Relaxed structures from a DFT study of the reaction RhCl(CO)2* + Si* → Rh(CO)2* + SiCl* on Rh(111) precovered with 9.9 Si per nm²

They can include metastable forms and reference structures, such as a clean host or a free molecule. Learned potentials proposed many of the starting structures, and made any amorphous part.

A slab (Rh64Si10), relaxed in rev-vdW-DF2 with the first 32 atoms held:
74
Lattice="10.7803 0 0 -5.3901 9.336 0 0 0 25" pbc="T T F"
Rh 0 1.556 6
Rh 2.695 1.556 6
Rh 5.39 1.556 6
Rh 8.085 1.556 6
Rh -1.347 3.89 6
Rh 1.347 3.89 6
Rh 4.043 3.89 6
Rh 6.738 3.89 6
Rh -2.695 6.224 6
Rh 0 6.224 6
Rh 2.695 6.224 6
Rh 5.39 6.224 6
Rh -4.043 8.558 6
Rh -1.348 8.558 6
Rh 1.348 8.558 6
Rh 4.043 8.558 6
Rh 1.347 0.778 8.2
Rh 4.043 0.778 8.2
Rh 6.738 0.778 8.2
Rh 9.433 0.778 8.2
Rh 0 3.112 8.2
Rh 2.695 3.112 8.2
Rh 5.39 3.112 8.2
Rh 8.085 3.112 8.2
Rh -1.347 5.446 8.2
Rh 1.347 5.446 8.2
Rh 4.043 5.446 8.2
Rh 6.738 5.446 8.2
Rh -2.695 7.78 8.2
Rh 0 7.78 8.2
Rh 2.695 7.78 8.2
Rh 5.39 7.78 8.2
Rh 2.692 0.007 10.379
Rh 5.388 0.003 10.355
Rh 8.072 0.002 10.383
Rh 10.771 0.005 10.36
Rh 1.336 2.339 10.362
Rh 4.045 2.343 10.362
Rh 6.75 2.347 10.372
Rh 9.419 2.338 10.375
Rh -2.692 4.664 10.353
Rh -0.002 4.668 10.36
Rh 2.701 4.668 10.367
Rh 5.388 4.665 10.36
Rh -1.36 6.994 10.356
Rh 1.343 7.004 10.354
Rh 4.039 7.008 10.372
Rh 6.734 6.998 10.35
Rh 0.017 1.553 12.62
Rh 5.354 1.555 12.603
Rh -1.367 3.901 12.614
Rh 1.35 3.887 12.626
Rh 4.054 3.882 12.612
Rh 6.721 3.918 12.591
Rh -2.712 6.205 12.634
Rh -0.004 6.241 12.621
Rh 2.669 6.239 12.617
Rh 5.393 6.202 12.63
Rh 1.314 8.541 12.574
Rh -4.059 8.571 12.601
Rh 4.037 8.557 12.639
Rh 2.681 1.554 12.672
Rh -1.335 8.569 12.652
Rh 8.063 1.565 12.822
Si 6.443 2.576 14.442
Si 2.768 4.621 14.426
Si -4.057 7.048 14.443
Si 1.28 0.716 14.468
Si 4.093 0.788 14.474
Si -1.176 2.4 14.491
Si 0.033 4.708 14.469
Si 4.034 6.944 14.477
Si -1.34 7.01 14.463
Si 2.551 9.089 14.45
